Relaxed surfaces of ZnOGa6N6 (P63)

Miller indices refer to the conventional cell with roughly a = 8.5 Å, c = 5.2 Å. A slab's termination, or an adsorbate's site, needn't be the most stable one. Unless it was free, the lattice is the bulk crystal's, which may come from another functional.

A (10-10) slab (24 Ga, 24 N, 4 O and 4 Zn atoms), relaxed in r2SCAN with the first 20 atoms held:
56
Lattice="5.2038 0 0 0 8.4419 0 0 0 27.7994" pbc="T T F"
Ga 2.629 7.193 11.484
N 4.547 7.188 11.49
Ga 0.027 2.347 12.118
N 1.945 2.339 12.116
Zn 2.511 4.221 12.478
O 4.68 4.221 12.478
N 1.952 7.832 13.179
Ga 5.201 7.829 13.177
Ga 2.599 1.198 13.515
N 4.554 1.199 13.519
Ga 0.027 4.846 14.281
N 1.945 4.848 14.289
Ga 2.599 6.63 14.578
N 4.554 6.633 14.576
N 1.952 1.809 15.255
Ga 5.201 1.812 15.253
Ga 2.629 3.596 15.55
N 4.547 3.594 15.542
N 1.952 7.243 16.312
Ga 5.201 7.244 16.315
N 1.936 0.641 6.931
Ga 0.13 0.773 7.169
N 4.548 2.442 7.289
Ga 2.741 2.21 7.478
N 1.95 6.005 7.961
Ga 2.633 7.73 8.038
N 4.535 7.802 8.148
Ga 0.151 6.127 8.208
N 1.955 3.035 9.013
Ga 0.006 3.057 8.978
Ga 2.606 4.854 9.314
N 4.554 4.847 9.361
O 2.075 0 10.046
Zn 5.13 0.014 10.056
Ga 2.628 1.842 10.416
N 4.553 1.892 10.397
N 1.956 5.464 11.043
Ga 0.044 5.464 11.08
Ga 2.612 0.617 16.63
N 4.562 0.616 16.642
O 2.082 4.212 17.349
Zn 5.112 4.219 17.345
Ga 2.638 6.068 17.687
N 4.56 6.095 17.716
N 1.946 1.246 18.34
Ga 0.032 1.21 18.38
N 4.547 2.933 18.817
Ga 2.638 2.93 18.853
Ga 0.017 6.64 19.483
N 1.942 6.587 19.454
Zn 2.71 8.355 19.516
O 4.631 8.418 19.675
Ga 0.125 3.849 20.274
N 1.934 3.616 20.466
Ga 2.746 5.276 20.571
N 4.55 5.446 20.817

A (11-20) slab (36 Ga, 36 N, 6 O and 6 Zn atoms), relaxed in r2SCAN:
84
Lattice="5.2038 0 0 0 14.6219 0 0 0 26.6029" pbc="T T F"
O 2.009 9.695 7.085
Zn 0.076 9.599 7.222
N 4.552 7.878 7.559
N 1.942 12.849 7.579
Ga 2.778 8.177 7.796
Ga 0.147 12.807 7.848
N 1.931 1.37 8.179
Ga 2.602 11.188 8.152
N 4.529 11.157 8.185
Ga 0.139 1.339 8.442
Ga 2.571 14.277 8.671
N 4.525 14.267 8.754
N 1.919 4.533 8.859
Ga 2.601 2.824 9.123
Ga 0.117 4.479 9.088
N 4.502 2.803 9.244
Ga 5.186 7.598 9.334
N 1.93 7.624 9.404
N 1.943 10.712 9.937
Ga 2.585 5.884 9.985
N 4.529 5.907 10.037
Ga 0.025 10.695 9.963
N 1.94 13.976 10.533
Ga 2.583 9.042 10.619
N 4.541 9.011 10.594
Ga 0.03 13.954 10.599
O 2.045 2.444 11.191
Zn 5.118 2.438 11.213
Zn 2.483 12.178 11.168
O 4.667 12.162 11.17
N 4.524 0.628 11.784
Ga 2.598 0.65 11.757
N 1.936 5.583 11.823
Ga 5.189 5.587 11.862
Ga 2.601 3.865 12.419
N 4.527 3.879 12.44
N 1.934 8.699 12.422
Ga 5.183 8.698 12.41
Ga 2.583 6.962 13.027
N 4.535 6.973 13.042
Ga 0.015 11.815 13.061
N 1.929 11.823 13.066
Ga 2.616 10.118 13.542
N 4.531 10.11 13.537
N 1.933 0.338 13.56
Ga 5.185 0.348 13.576
N 1.925 3.432 14.163
Ga 5.203 3.446 14.184
Ga 2.582 13.235 14.193
N 4.536 13.234 14.181
Ga 2.587 1.724 14.741
N 4.538 1.728 14.78
N 1.923 6.683 14.819
Ga 5.2 6.661 14.846
Zn 2.516 4.873 15.39
O 4.646 4.867 15.411
O 2.065 9.771 15.433
Zn 5.085 9.755 15.435
Ga 2.632 7.979 16.004
N 1.939 12.921 16.009
Ga 5.185 12.891 15.984
N 4.542 7.957 16.07
N 1.927 1.404 16.566
Ga 5.187 1.427 16.618
Ga 2.627 11.238 16.64
N 4.545 11.221 16.666
N 4.532 14.309 17.198
Ga 2.584 14.335 17.269
N 1.9 4.508 17.359
Ga 2.719 2.832 17.515
Ga 5.203 4.486 17.48
N 4.521 2.778 17.744
N 1.923 7.666 17.849
Ga 5.173 7.656 17.932
Ga 2.741 5.972 18.161
N 4.533 5.941 18.424
N 1.927 10.775 18.418
Ga 0 10.744 18.451
Ga 2.749 9.125 18.754
Ga 0.176 13.756 18.807
N 4.544 9.083 19.024
N 1.95 14.055 19.044
Zn 2.678 12.334 19.381
O 4.611 12.237 19.518

A (21-30) slab (48 Ga, 48 N, 8 O and 8 Zn atoms), relaxed in r2SCAN with the first 48 atoms held:
112
Lattice="5.2038 0 0 0 22.3353 0 0 0 26.8381" pbc="T T F"
Ga 2.629 14.066 11.201
N 4.547 14.057 11.202
Ga 0.027 2.01 11.272
N 1.945 2.005 11.265
Ga 2.599 0.227 11.576
N 4.554 0.225 11.578
Ga 0.027 10.46 11.779
N 1.945 10.457 11.787
Ga 2.629 8.685 11.92
N 4.547 8.688 11.912
N 1.952 18.919 12.121
Ga 5.201 18.917 12.123
Ga 2.629 17.134 12.427
N 4.547 17.139 12.434
Ga 0.027 5.079 12.498
N 1.945 5.087 12.497
Zn 2.511 3.191 12.771
O 4.68 3.191 12.771
N 1.952 13.438 12.901
Ga 5.201 13.437 12.898
Ga 2.599 11.615 13.171
N 4.554 11.618 13.172
N 1.952 21.885 13.29
Ga 5.201 21.888 13.291
Ga 2.599 20.066 13.565
N 4.554 20.064 13.562
O 2.078 7.977 13.692
Zn 5.113 7.977 13.692
Ga 2.629 6.089 13.964
N 4.547 6.08 13.966
Ga 0.027 16.369 14.035
N 1.945 16.364 14.028
Ga 2.599 14.585 14.339
N 4.554 14.583 14.342
Ga 0.027 2.483 14.542
N 1.945 2.48 14.55
Ga 2.629 0.708 14.683
N 4.547 0.711 14.676
N 1.952 10.943 14.884
Ga 5.201 10.941 14.887
Ga 2.629 9.157 15.19
N 4.547 9.162 15.197
Ga 0.027 19.437 15.261
N 1.945 19.446 15.26
Zn 2.511 17.549 15.534
O 4.68 17.549 15.534
N 1.952 5.462 15.664
Ga 5.201 5.46 15.661
N 1.971 21.067 6.896
Ga 0.203 20.887 7.232
O 4.62 19.22 7.349
Zn 2.679 19.381 7.43
N 1.926 15.479 7.795
N 4.542 13.631 8.067
Ga 0.119 15.316 8.053
Ga 2.738 13.877 8.236
O 2.025 1.575 8.27
Ga 2.612 22.12 8.347
Zn 0.113 1.501 8.415
N 4.536 22.073 8.408
Ga 0.033 18.427 8.977
N 1.95 18.435 8.997
Ga 2.63 16.673 9.08
N 4.54 16.669 9.117
N 1.955 4.554 9.37
Ga 2.6 2.795 9.602
N 4.526 2.796 9.632
Ga 0.158 4.474 9.6
Ga 0.005 12.94 9.723
N 1.933 12.993 9.716
O 4.634 11.19 10.126
N 1.962 21.416 10.121
Zn 2.714 11.3 10.226
Ga 0.007 21.4 10.154
Ga 2.601 19.601 10.411
N 4.56 19.587 10.406
N 1.963 7.539 10.585
Ga 2.577 5.747 10.716
N 4.534 5.728 10.765
Ga 0.161 7.45 10.793
O 2.077 15.947 10.932
Zn 5.104 15.948 10.941
N 4.544 3.646 15.93
Ga 2.594 3.638 15.971
Ga 2.767 12.171 16.077
N 1.931 13.882 16.085
Ga 5.182 13.861 16.123
N 4.568 12.083 16.267
O 2.07 0.018 16.456
Zn 5.128 -0.001 16.452
Ga 0.115 8.206 16.629
Ga 2.639 20.516 16.68
N 4.56 20.462 16.737
N 1.931 8.406 16.785
Ga 2.737 6.743 16.856
N 4.547 6.58 17.08
Ga 2.748 15.144 17.248
Ga 0.146 2.83 17.447
N 4.544 15.046 17.44
Ga 0.008 16.78 17.445
N 1.914 16.812 17.369
N 1.946 3.018 17.639
N 4.531 1.261 18.034
Ga 2.632 1.363 18.123
Ga 2.754 18.109 18.428
N 1.941 19.823 18.435
Ga 5.192 19.766 18.495
N 4.546 18.008 18.675
Ga 0.126 0.233 19.411
N 1.93 0.433 19.596
Ga 2.751 21.12 19.6
N 4.549 20.962 19.856

A (12-30) slab (48 Ga, 48 N, 8 O and 8 Zn atoms), relaxed in r2SCAN:
112
Lattice="5.2038 0 0 0 22.3353 0 0 0 23.2253" pbc="T T F"
N 1.962 0.087 6.916
N 1.962 19.107 6.947
N 1.937 6.367 7.049
N 1.927 9.549 7.036
N 1.931 15.925 7.048
O 2.008 3.213 7.147
N 1.92 12.765 7.08
Ga 0.199 0.062 7.244
Zn 0.098 3.197 7.308
Ga 0.144 6.387 7.319
Ga 0.137 9.573 7.305
Ga 0.126 12.759 7.316
Ga 0.137 15.942 7.282
Ga 0.2 19.088 7.254
Ga 2.599 11.153 7.686
N 4.498 11.162 7.813
Ga 2.563 17.54 7.785
Zn 2.526 20.766 7.754
N 4.509 1.542 7.942
Ga 2.59 1.568 7.869
Ga 2.592 4.833 7.922
Ga 2.566 7.967 7.853
N 4.517 7.98 7.945
Ga 2.566 14.353 7.857
N 4.513 14.36 7.927
N 4.511 17.546 7.889
O 4.647 20.74 7.889
N 4.515 4.841 7.975
N 1.932 8.03 9.742
N 1.939 17.548 9.746
N 1.938 1.59 9.765
Ga 5.194 1.592 9.805
Ga 0.022 4.734 9.803
N 1.934 4.73 9.766
Ga 0.023 8.019 9.817
O 2.04 11.169 9.79
Zn 5.116 11.164 9.813
N 1.934 14.352 9.776
Ga 5.195 14.364 9.831
Ga 5.202 17.55 9.804
N 1.937 20.753 9.807
Ga 0.038 20.746 9.885
Ga 2.607 19.149 10.556
N 4.525 19.147 10.592
Ga 2.577 -0.001 10.663
N 4.534 0.003 10.688
Ga 2.573 3.179 10.671
N 4.532 3.182 10.7
Zn 2.486 6.387 10.693
O 4.658 6.374 10.716
Ga 2.596 9.53 10.694
N 4.52 9.514 10.737
Ga 2.594 12.804 10.702
N 4.52 12.819 10.722
Ga 2.569 15.96 10.661
N 4.529 15.965 10.69
N 1.93 0.009 12.525
N 1.932 3.187 12.537
N 1.927 9.561 12.535
N 1.919 12.707 12.503
Ga 5.196 12.722 12.524
N 1.918 16.012 12.488
Ga 5.197 15.996 12.532
Zn 5.088 19.139 12.533
O 2.056 19.152 12.509
Ga 5.175 0.011 12.554
Ga 5.179 3.191 12.563
N 1.923 6.379 12.633
Ga 5.171 9.566 12.564
Ga 0.006 6.377 12.67
Ga 2.64 4.78 13.34
Ga 2.593 1.598 13.42
N 4.539 4.773 13.418
Ga 2.6 7.976 13.421
Ga 2.593 11.162 13.394
N 4.536 11.174 13.45
Zn 2.514 14.362 13.412
O 4.642 14.357 13.435
Ga 2.625 17.507 13.408
Ga 2.624 20.792 13.422
N 4.54 1.6 13.461
N 4.54 7.978 13.479
N 4.534 17.496 13.483
N 4.536 20.796 13.46
N 1.907 1.649 15.283
O 2.046 4.786 15.336
N 1.909 7.98 15.336
N 1.912 11.166 15.298
N 1.916 17.546 15.281
N 1.913 20.685 15.25
Ga 5.193 20.693 15.303
Ga 5.192 1.623 15.356
Ga 5.164 7.986 15.44
Ga 5.168 11.173 15.368
N 1.897 14.364 15.412
Ga 5.168 17.559 15.372
Zn 5.128 4.76 15.471
Ga 5.201 14.373 15.539
Ga 2.739 9.584 15.943
Ga 2.728 12.767 15.909
Ga 2.739 15.953 15.921
Ga 2.746 19.139 15.907
Zn 2.7 22.329 15.917
Ga 2.801 3.129 15.981
Ga 2.802 6.438 15.972
N 4.522 12.761 16.145
O 4.61 22.313 16.078
N 4.533 9.601 16.178
N 4.529 15.977 16.189
N 4.539 19.159 16.176
N 4.564 3.103 16.31
N 4.564 6.419 16.279
